Relaxed structures from a DFT study of interstitial O in a stack of monoclinic HfO2(001) between TaN(001) electrodes

They can include metastable forms and reference structures, such as a clean host or a free molecule. Learned potentials proposed many of the starting structures, and made any amorphous part.

A periodic cell (Hf60N65O121Ta65), relaxed in r2SCAN:
311
Lattice="11.465 0 0 0.1213 11.555 0 -0.4724 -0.1275 27.6599" pbc="T T T"
Ta 1.939 2.888 0.035
N 7.181 8.864 0.043
Ta 11.236 0.233 0.058
Ta 8.811 2.222 0.1
Ta 6.013 4.014 0.113
Ta 7.552 6.656 0.098
Ta 0.912 7.502 0.076
N 3.008 8.107 0.094
Ta 9.799 9.513 0.085
N 8.272 4.438 0.202
Ta 3.149 5.927 0.191
Ta 10.556 4.948 0.29
N 1.143 5.254 0.354
Ta 4.636 10.819 1.925
Ta 2.179 0.878 2.023
Ta 6.201 1.685 1.959
Ta 5.54 6.319 2.042
N 9.072 9.397 2.049
Ta 10.765 2.735 2.084
Ta 3.891 3.314 2.099
N 7.79 6.733 2.144
Ta 10.102 7.503 2.117
N 4.969 8.571 2.141
Ta 0.355 9.74 2.136
Ta 9.424 11.521 2.138
N -0.028 0.543 2.197
N 8.474 2.011 2.204
N 1.631 3.059 2.171
N 6.11 4.013 2.221
N 0.74 7.531 2.23
Ta 2.948 7.805 2.175
Ta 7.097 8.877 2.219
N 2.507 10.148 2.166
N 6.858 11.119 2.162
Ta 8.371 4.202 2.342
N 3.491 5.487 2.285
N 10.456 5.08 2.353
Ta 1.267 5.322 2.546
N 4.215 1.239 2.634
Ta 9.754 9.586 4.086
Ta 7.663 6.979 4.237
N 9.741 7.529 4.179
N 4.696 10.594 4.218
N 2.023 0.832 4.307
N 6.419 1.715 4.335
N 4.131 3.366 4.302
Ta 6.261 3.829 4.335
N 8.161 4.984 4.28
N 5.618 6.211 4.325
N 7.502 9.179 4.286
N 0.491 9.777 4.327
N 8.84 0.024 4.357
Ta 8.565 2.151 4.365
N 10.875 2.441 4.354
Ta 1.533 2.943 4.378
Ta 10.334 4.409 4.351
Ta 3.483 6.104 4.394
Ta 0.893 7.669 4.431
N 3.054 8.177 4.38
Ta 5.3 8.501 4.353
Ta 11.211 0.374 4.451
Ta 2.609 10.338 4.465
Ta 6.762 11.127 4.465
Ta 4.291 1.265 4.684
N 2.103 4.779 4.846
O 11.307 6.085 5.18
Ta 8.269 4.309 6.274
Ta 10.071 7.291 6.333
Ta 3.543 3.863 6.351
N 8.043 6.612 6.423
Ta 7.325 8.757 6.356
N 9.471 9.306 6.412
N 0.348 0.552 6.53
N 6.074 4.059 6.484
Ta 0.917 5.027 6.52
N 3.811 6.01 6.53
N 0.609 8.05 6.539
N 5.039 8.474 6.513
Ta 0.08 10.068 6.522
N 2.498 10.148 6.544
Ta 4.78 10.635 6.532
Ta 2.387 0.845 6.596
N 8.427 2.186 6.631
Ta 10.612 2.276 6.642
N 1.504 2.92 6.568
N 10.367 4.331 6.556
Ta 5.844 6.335 6.641
Ta 2.717 7.869 6.568
N 7.02 10.945 6.56
Ta 9.124 11.515 6.578
Ta 6.348 1.592 6.674
N 4.28 1.97 6.768
N 3.848 3.898 8.528
N 8.169 4.466 8.482
Ta 10.244 5.002 8.518
Ta 3.006 5.85 8.502
Ta 0.577 7.192 8.48
N 9.882 7.158 8.518
Ta 11.197 0.51 8.621
Ta 1.986 3.097 8.627
Ta 6.069 4.232 8.617
Ta 7.706 6.593 8.641
Ta 5.46 8.341 8.594
N 7.422 8.843 8.567
Ta 9.592 9.463 8.596
N 0.173 9.823 8.644
Ta 2.189 10.335 8.631
N 4.778 10.346 8.641
Ta 4.374 0.888 8.661
Ta 6.932 11.075 8.668
N 2.092 0.958 8.763
Ta 8.478 1.925 8.762
N 10.487 2.718 8.835
N 1.004 5.034 8.756
N 2.604 8.102 8.793
N 5.459 6.218 8.924
N 6.328 1.78 8.964
N 9.119 11.51 8.972
O 10.096 5.029 10.54
O 0.394 7.359 10.612
O 5.164 8.212 10.629
O 4.193 0.006 10.746
O 0.048 1.274 10.695
O 2.383 3.091 10.676
O 6.323 4.194 10.728
O 3.128 6.137 10.685
O 9.503 8.88 10.654
O 1.736 10.157 10.669
O 6.886 10.665 10.677
Hf 2.238 8.106 10.85
O 7.711 6.665 10.865
Hf 10.508 3.079 11.028
Hf 5.764 6.191 11.137
Hf 3.402 1.59 11.547
Hf 9.942 6.934 11.479
Hf 7.156 2.558 11.668
Hf 5.109 9.96 11.654
Hf 8.448 10.078 11.804
Hf 0.537 11.312 11.907
Hf 2.501 4.678 11.953
O 5.2 2.143 12.186
O 0.514 4.303 12.235
O 9.976 11.25 12.185
O 3.356 8.983 12.323
O 9.159 2.771 12.609
O 4.466 5.009 12.715
O 2.183 0.454 12.764
O 7.532 0.634 13.005
O 6.762 9.631 12.953
O 9.713 5.49 13.107
O 5.669 7.173 13.067
O 2.965 2.941 13.206
O 9.037 8.361 13.165
O 0.833 9.69 13.178
O 6.888 3.636 13.439
O 2.182 6.019 13.497
O 4.627 10.829 13.505
O -0.064 1.182 13.565
Hf 9.392 0.915 13.948
Hf 0.139 5.532 13.93
Hf 4.903 3.263 14.005
Hf 2.721 10.083 14.009
Hf 7.209 7.885 14.129
Hf 8.613 4.261 14.327
Hf 4.057 6.507 14.315
Hf 10.892 8.74 14.301
Hf 6.385 11.249 14.447
Hf 1.616 1.892 14.457
O 9.872 10.588 14.696
O 0.764 3.711 14.844
O 7.704 6.054 14.795
O 3.252 8.343 14.842
O 5.418 1.511 14.885
O 9.472 2.541 15.325
O 4.951 4.876 15.347
O 0.343 7.152 15.337
O 2.578 0.221 15.391
O 7.23 9.5 15.432
O 7.941 0.491 15.668
O 3.397 2.796 15.736
O 10.255 5.074 15.653
O 5.728 7.42 15.7
O 1.204 9.682 15.668
O 9.752 8.452 16.103
O 7.493 3.899 16.178
O 2.967 6.184 16.157
O 5.273 10.857 16.223
O 0.628 1.592 16.278
Hf 11.177 3.407 16.614
Hf 6.598 5.704 16.617
Hf 2.055 8.001 16.579
Hf 8.958 10.33 16.58
Hf 4.266 1.125 16.659
Hf 7.987 2.127 17.028
Hf 3.428 4.433 17.047
Hf 10.32 6.709 16.994
Hf 1.253 11.309 17.017
Hf 5.774 9.056 17.051
O 10.691 11.069 17.335
O 8.319 6.387 17.42
O 3.774 8.707 17.444
O 6.006 1.749 17.515
O 1.441 4.077 17.472
O 0.747 6.998 17.946
O 2.993 0.081 18.012
O 9.883 2.375 18.003
O 5.327 4.7 18.016
O 7.665 9.322 17.972
O 1.497 9.457 18.231
O 8.298 0.239 18.257
O 10.625 4.831 18.275
O 6.067 7.159 18.328
O 3.749 2.554 18.372
O 9.955 7.698 18.829
O 0.744 0.787 18.92
O 7.633 3.171 18.878
O 3.062 5.489 18.856
O 5.403 10.122 18.87
Hf 10.205 0.497 19.208
Hf 7.959 7.432 19.235
Hf 3.388 9.775 19.207
Hf 5.631 2.843 19.313
Hf 1.05 5.16 19.26
Hf 0.231 8.43 19.588
Hf 7.132 10.831 19.611
Hf 2.447 1.579 19.718
Hf 9.389 3.817 19.661
Hf 4.79 6.13 19.697
O 10.588 10.142 19.845
O 8.454 5.619 20.066
O 3.935 7.971 20.071
O 6.194 1.117 20.214
O 1.553 3.413 20.178
O 1.155 6.797 20.538
O 7.974 9.128 20.509
O 3.493 11.44 20.611
O 10.275 2.136 20.653
O 5.685 4.461 20.673
O 1.919 9.37 20.755
O 8.702 0.105 20.863
O 10.976 4.727 20.904
O 6.516 7.004 20.997
O 4.176 2.446 21.061
O 1.461 1.31 21.54
O 3.622 5.778 21.498
O 10.653 8.114 21.497
O 6.095 10.558 21.496
O 8.264 3.441 21.598
Hf 2.726 7.631 21.779
Hf 9.687 9.866 21.752
Hf 0.41 3.062 21.928
Hf 7.405 5.259 21.867
Hf 5.106 0.826 22.034
Hf 2.086 10.981 22.142
Hf 6.44 8.746 22.163
O 0.002 10.824 22.207
Hf 8.72 1.582 22.259
Hf 10.827 6.285 22.422
Hf 4.219 4.133 22.464
O 4.501 8.199 22.73
O 8.894 6.002 22.921
O 2.243 3.432 23.023
O 8.293 8.929 23.01
O 6.842 1.395 23.07
O 1.473 6.672 23.202
O 3.957 11.237 23.217
O 5.93 5.085 23.264
O 2.25 9.114 23.251
O 10.435 2.037 23.352
O -0.058 4.486 23.421
O 9.155 11.312 23.457
O 4.568 2.274 23.711
O 1.529 0.456 24.042
Hf 11.042 -0.057 24.148
O 6.124 9.486 24.085
O 3.61 5.06 24.333
O 10.762 7.159 24.266
Hf 4.064 9.415 24.396
Hf 1.613 5.009 24.517
Hf 2.725 1.892 24.653
O -0.3 9.676 24.671
Hf 7.9 10.169 24.658
Hf 1.017 8.241 24.779
Hf 6.18 1.946 25.188
Hf 5.349 5.82 25.232
Hf 10.221 2.895 25.446
O 8.269 2.367 25.548
O 1.229 3.141 25.512
Hf 9.262 6.811 25.538
O 4.558 7.773 25.508
O 6.59 -0.051 25.57
O 7.268 6.432 25.611
O 2.403 9.6 25.62
O 5.792 3.878 25.709
O 10.605 0.848 25.821
O 9.938 4.872 25.798
O 8.843 8.894 25.782
O 1.482 6.466 25.921
N 1.481 0.635 27.446
Ta 3.742 1.231 27.438
N 6.066 1.781 27.449
N 4.916 5.91 27.42
N 4.346 10.443 27.355
N 10.478 2.752 27.546
N 8.489 -0.097 27.645
N 3.406 3.574 27.582
N 9.469 6.981 27.648
Ta 4.732 8.058 27.615
N 0.028 9.648 27.588
Ta 2.264 10.168 27.608
Ta 6.266 11.157 27.648

A periodic cell (Hf60N65O120Ta65), relaxed in r2SCAN:
310
Lattice="11.465 0 0 0.1213 11.555 0 -0.4724 -0.1275 27.6599" pbc="T T T"
N 8.974 0.031 0.018
Ta 1.857 2.949 0.031
N 1.057 5.071 0.041
Ta 5.214 8.198 0.013
N 0.481 9.764 0.01
Ta 2.701 10.316 0.004
Ta 6.738 11.205 0.014
Ta 11.205 0.255 0.051
Ta 8.766 2.22 0.077
Ta 5.981 3.841 0.093
Ta 3.144 5.774 0.128
Ta 7.553 6.754 0.097
Ta 0.917 7.315 0.127
N 7.294 8.936 0.078
Ta 9.745 9.51 0.111
N 8.176 4.428 0.169
Ta 10.347 4.79 0.17
N 2.994 8.002 0.233
Ta 2.142 0.912 2.026
Ta 6.184 1.724 1.962
Ta 3.785 3.436 2.047
Ta 4.637 10.871 1.967
Ta 10.697 2.747 2.051
Ta 1.186 5.475 2.147
Ta 5.596 6.362 2.06
Ta 10.18 7.266 2.104
N 11.378 0.546 2.173
N 8.449 2.028 2.21
N 1.53 3.134 2.179
N 6.016 4.04 2.223
N 7.887 6.729 2.163
N 5.02 8.633 2.195
Ta 7.161 8.831 2.246
N 9.355 9.33 2.183
Ta 0.19 9.744 2.158
N 2.469 10.206 2.174
N 6.917 11.135 2.167
Ta 9.328 11.505 2.196
Ta 8.267 4.213 2.322
N 10.403 5.048 2.26
N 3.5 5.603 2.254
N 0.846 7.722 2.34
Ta 3.005 7.781 2.3
N 4.166 1.373 2.604
N 4.677 10.607 4.218
N 1.945 0.944 4.288
N 6.369 1.819 4.312
N 10.922 2.614 4.3
N 3.866 3.59 4.322
Ta 10.211 4.62 4.337
N 8.099 5.018 4.252
N 0.998 5.13 4.271
N 5.558 6.236 4.348
Ta 7.705 7.005 4.268
N 10.017 7.293 4.286
N 7.471 9.239 4.291
Ta 9.729 9.549 4.296
N 0.485 9.762 4.31
N 8.821 0.065 4.383
Ta 11.115 0.43 4.393
Ta 8.587 2.238 4.393
Ta 1.756 3.07 4.406
Ta 6.231 3.938 4.356
Ta 5.304 8.417 4.38
Ta 2.578 10.427 4.392
Ta 3.237 5.807 4.451
Ta 0.845 7.362 4.52
N 3.027 8.124 4.458
Ta 6.724 11.23 4.497
Ta 4.238 1.266 4.643
Ta 8.22 4.372 6.275
N 10.416 4.648 6.44
N 8.047 6.674 6.423
Ta 7.315 8.779 6.357
Ta 0.134 10.099 6.444
N 0.246 0.702 6.484
N 1.504 3.052 6.503
Ta 3.624 3.917 6.528
N 6.031 4.077 6.519
Ta 1.069 5.216 6.46
Ta 10.183 6.907 6.469
N 0.58 8.04 6.519
N 5.031 8.497 6.526
N 9.518 9.302 6.463
N 2.476 10.183 6.508
Ta 4.764 10.651 6.532
Ta 9.028 0.028 6.584
Ta 2.344 0.902 6.554
Ta 6.337 1.62 6.622
N 8.398 2.251 6.632
Ta 10.584 2.478 6.55
N 3.809 6.054 6.568
Ta 5.828 6.362 6.634
Ta 2.719 7.872 6.574
N 7.058 10.99 6.568
N 4.256 1.954 6.725
N 8.189 4.465 8.492
Ta 10.241 4.981 8.529
Ta 0.611 7.262 8.521
Ta 11.199 0.524 8.553
Ta 4.368 0.921 8.627
Ta 1.941 3.222 8.6
Ta 6.077 4.258 8.647
Ta 3.025 5.902 8.572
Ta 7.745 6.622 8.63
N 9.92 7.155 8.62
Ta 5.476 8.381 8.6
N 7.444 8.867 8.567
Ta 9.612 9.502 8.585
N 0.165 9.814 8.608
Ta 2.158 10.387 8.605
N 4.778 10.377 8.645
N 2.114 1.029 8.711
Ta 8.517 1.96 8.731
N 3.884 3.911 8.653
Ta 6.942 11.098 8.662
N 10.56 2.739 8.769
N 0.971 5.109 8.783
N 2.643 8.166 8.784
N 9.013 -0.031 8.938
N 6.348 1.779 8.904
N 5.482 6.256 8.93
O 0.03 1.257 10.649
O 10.089 5.037 10.573
O 5.211 8.249 10.638
O 9.509 8.927 10.635
O 1.746 10.211 10.648
O 4.212 0.064 10.727
O 2.376 3.089 10.674
O 6.369 4.215 10.74
O 3.157 6.196 10.73
O 0.415 7.411 10.654
O 6.91 10.707 10.677
Hf 2.253 8.162 10.847
O 7.73 6.699 10.861
Hf 10.52 3.09 11.011
Hf 5.783 6.219 11.144
Hf 9.944 6.946 11.452
Hf 3.404 1.616 11.559
Hf 5.126 10.009 11.639
Hf 7.186 2.571 11.683
Hf 8.459 10.095 11.813
Hf 2.516 4.692 11.945
Hf 0.542 11.345 11.909
O 5.217 2.17 12.177
O 0.533 4.32 12.234
O 9.985 11.269 12.19
O 3.377 9.032 12.309
O 9.185 2.785 12.605
O 4.486 5.015 12.715
O 2.193 0.476 12.767
O 7.544 0.653 13.009
O 6.763 9.647 12.951
O 9.724 5.511 13.114
O 5.684 7.18 13.07
O 2.98 2.958 13.21
O 9.048 8.379 13.155
O 0.852 9.7 13.162
O 6.911 3.641 13.448
O 2.202 6.012 13.508
O 4.638 10.867 13.492
O -0.05 1.2 13.557
Hf 0.151 5.541 13.924
Hf 9.406 0.925 13.953
Hf 4.922 3.271 14.004
Hf 2.738 10.096 14.006
Hf 7.227 7.893 14.125
Hf 8.635 4.276 14.332
Hf 4.072 6.507 14.316
Hf 10.913 8.747 14.296
Hf 6.397 11.257 14.449
Hf 1.631 1.906 14.465
O 9.885 10.595 14.692
O 0.773 3.715 14.848
O 7.716 6.062 14.8
O 3.263 8.348 14.828
O 5.433 1.52 14.89
O 9.487 2.547 15.327
O 0.36 7.158 15.337
O 2.591 0.225 15.393
O 4.966 4.876 15.351
O 7.243 9.505 15.428
O 7.954 0.494 15.668
O 3.406 2.796 15.739
O 10.269 5.077 15.655
O 5.741 7.422 15.699
O 1.217 9.686 15.661
O 9.762 8.45 16.095
O 7.508 3.901 16.183
O 2.985 6.187 16.161
O 5.28 10.854 16.216
O 0.637 1.59 16.279
Hf 11.185 3.406 16.617
Hf 6.608 5.703 16.62
Hf 2.064 7.999 16.572
Hf 8.969 10.328 16.576
Hf 4.275 1.124 16.66
Hf 7.998 2.128 17.03
Hf 3.439 4.432 17.05
Hf 10.332 6.71 16.991
Hf 5.786 9.054 17.047
Hf 1.265 11.307 17.017
O 10.704 11.064 17.332
O 8.333 6.376 17.424
O 3.786 8.699 17.441
O 6.018 1.742 17.517
O 1.453 4.073 17.472
O 0.758 6.991 17.941
O 3.005 0.072 18.015
O 9.893 2.366 18.005
O 5.34 4.69 18.02
O 7.676 9.314 17.967
O 1.509 9.448 18.23
O 8.308 0.228 18.253
O 10.634 4.822 18.278
O 6.081 7.147 18.33
O 3.758 2.544 18.373
O 9.967 7.684 18.83
O 0.755 0.774 18.923
O 7.643 3.159 18.886
O 3.074 5.476 18.86
O 5.412 10.115 18.864
Hf 10.214 0.483 19.205
Hf 7.972 7.409 19.238
Hf 3.403 9.756 19.204
Hf 5.64 2.828 19.318
Hf 1.06 5.146 19.262
Hf 0.246 8.413 19.585
Hf 7.144 10.813 19.607
Hf 2.46 1.565 19.721
Hf 9.399 3.807 19.667
Hf 4.806 6.112 19.701
O 10.594 10.121 19.835
O 8.464 5.605 20.085
O 3.959 7.957 20.079
O 6.204 1.098 20.215
O 1.557 3.393 20.179
O 1.177 6.786 20.525
O 7.98 9.106 20.502
O 3.51 11.423 20.612
O 10.281 2.121 20.653
O 5.698 4.441 20.679
O 1.938 9.347 20.756
O 8.712 0.086 20.852
O 10.985 4.716 20.907
O 6.52 6.977 21.003
O 4.183 2.427 21.058
O 1.472 1.283 21.547
O 3.632 5.754 21.497
O 10.662 8.083 21.498
O 6.101 10.529 21.492
O 8.271 3.421 21.613
Hf 9.683 9.832 21.735
Hf 2.735 7.6 21.778
Hf 0.416 3.041 21.927
Hf 7.403 5.235 21.889
Hf 5.105 0.796 22.027
Hf 2.104 10.953 22.137
Hf 6.433 8.716 22.164
O 0.019 10.769 22.191
Hf 8.722 1.555 22.255
Hf 10.822 6.26 22.442
Hf 4.226 4.113 22.477
O 4.5 8.162 22.752
O 2.248 3.411 23.024
O 8.888 5.996 22.951
O 8.294 8.885 22.998
O 6.845 1.346 23.072
O 1.473 6.645 23.192
O 3.969 11.193 23.219
O 10.439 1.993 23.346
O 5.928 5.052 23.281
O 2.261 9.085 23.265
O -0.05 4.462 23.41
O 9.167 11.261 23.428
O 4.56 2.227 23.702
O 1.539 0.398 24.044
O 6.13 9.43 24.088
Hf -0.29 11.434 24.12
O 3.6 5.04 24.34
O 10.788 7.099 24.313
Hf 4.076 9.374 24.422
Hf 1.601 4.967 24.531
Hf 2.72 1.847 24.647
Hf 7.913 10.127 24.644
O -0.277 9.624 24.685
Hf 1.06 8.208 24.763
Hf 6.17 1.875 25.178
Hf 5.323 5.783 25.293
Hf 10.196 2.804 25.444
O 8.235 2.279 25.54
O 1.204 3.069 25.466
Hf 9.222 6.756 25.513
O 7.222 6.448 25.608
O 4.558 7.754 25.558
O 6.701 11.421 25.578
O 5.786 3.815 25.698
O 9.79 4.774 25.694
O 2.402 9.523 25.679
O 10.545 0.73 25.788
O 8.863 8.872 25.779
O 1.552 6.491 25.888
N 1.467 0.651 27.438
Ta 3.717 1.246 27.45
N 6.031 1.661 27.414
N 3.401 3.523 27.446
N 4.324 10.425 27.407
N 10.462 2.589 27.53
N 4.981 5.858 27.479
N 9.501 6.945 27.603
